Relaxed structures: Rh(001) on MgTiO3(0001) (ilmenite structure)

The metal film is strained to fit the substrate, and the learned potential PET-MAD placed it. DFT then relaxed the substrate's upper half and the film's two nearest planes, with the rest of the film rigid.

The interface (12 Mg, 36 O, 40 Rh and 12 Ti atoms), relaxed in r2SCAN+rVV10:
100
Lattice="5.0433 0 0 -2.5216 13.1029 0 0 0 26.6357" pbc="T T F"
Mg 2.519 1.453 5.5
Mg -0.003 5.821 5.5
Mg 2.519 10.188 5.5
O 0.657 1.501 5.789
O 3.491 3.042 5.79
O 0.888 4.185 5.789
O 3.179 5.869 5.789
O 0.969 7.41 5.79
O -1.633 8.553 5.789
O 0.657 10.236 5.789
O -1.552 11.778 5.79
O 0.888 12.92 5.789
Ti 2.52 4.366 6.62
Ti -0.002 8.733 6.62
Ti 2.52 13.101 6.62
Ti -0.001 2.91 7.114
Ti 2.52 7.278 7.114
Ti -0.001 11.646 7.114
O 4.322 1.392 7.987
O 1.673 3.046 7.987
O 4.088 4.293 7.987
O 1.8 5.76 7.987
O -0.849 7.413 7.987
O 1.566 8.661 7.987
O -0.721 10.128 7.987
O 1.673 11.781 7.987
O -0.956 13.029 7.987
Mg 2.522 1.456 8.915
Mg 0 5.823 8.915
Mg 2.522 10.191 8.915
Mg -0.003 0.02 9.468
Mg 2.52 4.37 9.465
Mg -0.009 8.716 9.47
O 3.231 0.044 10.426
O 0.984 1.542 10.426
O 3.369 2.767 10.378
O 0.728 4.444 10.395
O 3.481 5.906 10.377
O 0.863 7.136 10.425
O 3.221 8.816 10.44
O 0.909 10.249 10.452
O -1.721 11.531 10.451
Ti -0.024 2.931 11.272
Ti 2.554 7.232 11.292
Ti -0.028 11.676 11.293
Ti 2.515 1.527 11.783
Ti 0.033 5.805 11.761
Ti 2.478 10.166 11.766
O 4.183 1.641 12.52
O -0.695 4.307 12.527
O -0.961 7.142 12.532
O 1.573 2.823 12.69
O 1.647 5.994 12.678
O 1.872 8.668 12.687
O -0.964 10.435 12.669
O 1.469 11.467 12.656
O -0.645 13.095 12.665
Mg -0.042 8.76 12.99
Mg 2.488 13.079 12.981
Mg 2.578 4.39 13.293
Rh 1.96 8.757 14.945
Rh 1.222 11.234 14.946
Rh -0.555 13.101 14.936
Rh -1.296 10.634 14.955
Rh 1.627 2.552 15.088
Rh 1.644 6.218 15.095
Rh 4.16 3.108 15.28
Rh -0.87 5.668 15.301
Rh 4.456 0.535 15.413
Rh -0.594 8.232 15.422
Rh 0.57 4.383 17.113
Rh 0.611 9.669 17.144
Rh -1.912 12.206 17.146
Rh 3.022 1.777 17.201
Rh 3.06 4.383 17.232
Rh 3.028 6.993 17.217
Rh 3.111 9.606 17.229
Rh 0.59 12.269 17.225
Rh 0.528 1.785 17.302
Rh 0.532 6.986 17.301
Rh 1.816 0.454 19.184
Rh 4.338 0.454 19.184
Rh 1.816 3.075 19.184
Rh 4.338 3.075 19.184
Rh -0.706 5.696 19.184
Rh 1.816 5.696 19.184
Rh -0.706 8.316 19.184
Rh 1.816 8.316 19.184
Rh -0.706 10.937 19.184
Rh 1.816 10.937 19.184
Rh 0.555 1.765 21.078
Rh 3.077 1.765 21.078
Rh 0.555 4.385 21.078
Rh 3.077 4.385 21.078
Rh 0.555 7.006 21.078
Rh 3.077 7.006 21.078
Rh 0.555 9.626 21.078
Rh 3.077 9.626 21.078
Rh -1.966 12.247 21.078
Rh 0.555 12.247 21.078

The substrate's slab alone (12 Mg, 36 O and 12 Ti atoms), relaxed in r2SCAN+rVV10:
60
Lattice="5.0433 0 0 -2.5216 13.1029 0 0 0 26.6357" pbc="T T F"
Mg 2.519 1.453 5.5
Mg -0.003 5.821 5.5
Mg 2.519 10.188 5.5
O 0.657 1.501 5.789
O 3.491 3.042 5.79
O 0.888 4.185 5.789
O 3.179 5.869 5.789
O 0.969 7.41 5.79
O -1.633 8.553 5.789
O 0.657 10.236 5.789
O -1.552 11.778 5.79
O 0.888 12.92 5.789
Ti 2.52 4.366 6.62
Ti -0.002 8.733 6.62
Ti 2.52 13.101 6.62
Ti -0.001 2.91 7.114
Ti 2.52 7.278 7.114
Ti -0.001 11.646 7.114
O 4.322 1.392 7.987
O 1.673 3.046 7.987
O 4.088 4.293 7.987
O 1.8 5.76 7.987
O -0.849 7.413 7.987
O 1.566 8.661 7.987
O -0.721 10.128 7.987
O 1.673 11.781 7.987
O -0.956 13.029 7.987
Mg 2.522 1.456 8.915
Mg 0 5.823 8.915
Mg 2.522 10.191 8.915
Mg 5.042 -0.001 9.465
Mg 2.52 4.367 9.472
Mg 0 8.735 9.465
O 3.246 0.061 10.417
O 0.951 1.526 10.418
O 3.369 2.772 10.408
O 0.712 4.43 10.409
O 3.476 5.9 10.41
O 0.845 7.148 10.419
O 3.246 8.795 10.419
O 0.952 10.26 10.417
O -1.677 11.514 10.416
Ti -0.005 2.913 11.284
Ti 2.523 7.276 11.289
Ti -0.001 11.647 11.29
Ti 2.52 1.46 11.785
Ti -0.001 5.818 11.781
Ti 2.52 10.189 11.788
O 4.152 1.64 12.614
O 1.554 2.788 12.61
O -0.668 4.318 12.611
O 1.63 5.994 12.609
O -0.974 7.138 12.616
O 1.863 8.686 12.614
O -0.892 10.371 12.612
O 1.548 11.513 12.612
O -0.659 13.059 12.611
Mg 5.041 0.001 12.883
Mg -0.003 8.731 12.882
Mg 2.522 4.369 12.96

The strained film alone (40 Rh atoms), relaxed in r2SCAN+rVV10:
40
Lattice="5.0433 0 0 -2.5216 13.1029 0 0 0 26.6357" pbc="T T F"
Rh -1.964 10.936 15.059
Rh 0.558 10.936 15.054
Rh 1.815 0.299 15.274
Rh 4.336 0.303 15.269
Rh 1.817 3.03 15.285
Rh 4.338 3.041 15.283
Rh -0.708 5.729 15.282
Rh 1.815 5.734 15.286
Rh -0.704 8.467 15.268
Rh 1.817 8.469 15.281
Rh 0.555 1.743 17.197
Rh 3.077 1.744 17.197
Rh 0.552 4.386 17.191
Rh 3.074 4.386 17.186
Rh 0.554 7.028 17.197
Rh 3.076 7.028 17.195
Rh 0.557 9.636 17.255
Rh 3.079 9.64 17.257
Rh -1.964 12.236 17.253
Rh 0.558 12.233 17.255
Rh 1.816 0.454 19.184
Rh 4.338 0.454 19.184
Rh 1.816 3.075 19.184
Rh 4.338 3.075 19.184
Rh -0.706 5.696 19.184
Rh 1.816 5.696 19.184
Rh -0.706 8.316 19.184
Rh 1.816 8.316 19.184
Rh -0.706 10.937 19.184
Rh 1.816 10.937 19.184
Rh 0.555 1.765 21.078
Rh 3.077 1.765 21.078
Rh 0.555 4.385 21.078
Rh 3.077 4.385 21.078
Rh 0.555 7.006 21.078
Rh 3.077 7.006 21.078
Rh 0.555 9.626 21.078
Rh 3.077 9.626 21.078
Rh -1.966 12.247 21.078
Rh 0.555 12.247 21.078

The substrate's slab alone (12 Mg, 36 O and 12 Ti atoms), relaxed in r2SCAN+rVV10:
60
Lattice="5.0433 0 0 -2.5216 13.1029 0 0 0 26.6357" pbc="T T F"
Mg 2.519 1.453 5.5
Mg -0.003 5.821 5.5
Mg 2.519 10.188 5.5
O 0.657 1.501 5.789
O 3.491 3.042 5.79
O 0.888 4.185 5.789
O 3.179 5.869 5.789
O 0.969 7.41 5.79
O -1.633 8.553 5.789
O 0.657 10.236 5.789
O -1.552 11.778 5.79
O 0.888 12.92 5.789
Ti 2.52 4.366 6.62
Ti -0.002 8.733 6.62
Ti 2.52 13.101 6.62
Ti -0.001 2.91 7.114
Ti 2.52 7.278 7.114
Ti -0.001 11.646 7.114
O 4.322 1.392 7.987
O 1.673 3.046 7.987
O 4.088 4.293 7.987
O 1.8 5.76 7.987
O -0.849 7.413 7.987
O 1.566 8.661 7.987
O -0.721 10.128 7.987
O 1.673 11.781 7.987
O -0.956 13.029 7.987
Mg 2.522 1.456 8.915
Mg 0 5.823 8.915
Mg 2.522 10.191 8.915
Mg 5.042 0 9.464
Mg 2.521 4.367 9.464
Mg -0.001 8.735 9.464
O 3.244 0.061 10.415
O 0.952 1.526 10.415
O 3.366 2.779 10.414
O 0.722 4.429 10.415
O 3.474 5.894 10.415
O 0.845 7.146 10.414
O 3.244 8.797 10.415
O 0.952 10.261 10.415
O -1.677 11.514 10.414
Ti -0.001 2.911 11.287
Ti 2.521 7.279 11.287
Ti -0.001 11.646 11.287
Ti 2.521 1.455 11.784
Ti -0.001 5.823 11.784
Ti 2.52 10.191 11.784
O 4.152 1.636 12.611
O 1.548 2.778 12.611
O -0.66 4.32 12.611
O 1.63 6.004 12.611
O -0.973 7.145 12.611
O 1.861 8.687 12.611
O -0.892 10.371 12.611
O 1.548 11.513 12.611
O -0.66 13.055 12.611
Mg 5.042 -0.001 12.899
Mg 2.52 4.367 12.899
Mg -0.001 8.735 12.899

The strained film alone (40 Rh atoms), relaxed in r2SCAN+rVV10:
40
Lattice="5.0433 0 0 -2.5216 13.1029 0 0 0 26.6357" pbc="T T F"
Rh 1.65 0.46 14.898
Rh 4.171 0.46 14.898
Rh 1.65 3.08 14.898
Rh 4.171 3.08 14.898
Rh -0.872 5.701 14.898
Rh 1.65 5.701 14.898
Rh -0.872 8.321 14.898
Rh 1.65 8.321 14.898
Rh -0.872 10.942 14.898
Rh 1.65 10.942 14.898
Rh 0.385 1.769 16.831
Rh 2.907 1.769 16.831
Rh 0.385 4.39 16.831
Rh 2.907 4.39 16.831
Rh 0.385 7.011 16.831
Rh 2.907 7.011 16.831
Rh 0.385 9.631 16.831
Rh 2.907 9.631 16.831
Rh -2.136 12.252 16.831
Rh 0.385 12.252 16.831
Rh 1.645 0.46 18.799
Rh 4.166 0.46 18.799
Rh 1.645 3.08 18.799
Rh 4.166 3.08 18.799
Rh -0.877 5.701 18.799
Rh 1.645 5.701 18.799
Rh -0.877 8.321 18.799
Rh 1.645 8.321 18.799
Rh -0.877 10.942 18.799
Rh 1.645 10.942 18.799
Rh 0.384 1.77 20.693
Rh 2.905 1.77 20.693
Rh 0.384 4.39 20.693
Rh 2.905 4.39 20.693
Rh 0.384 7.011 20.693
Rh 2.905 7.011 20.693
Rh 0.384 9.632 20.693
Rh 2.905 9.632 20.693
Rh -2.138 12.252 20.693
Rh 0.384 12.252 20.693
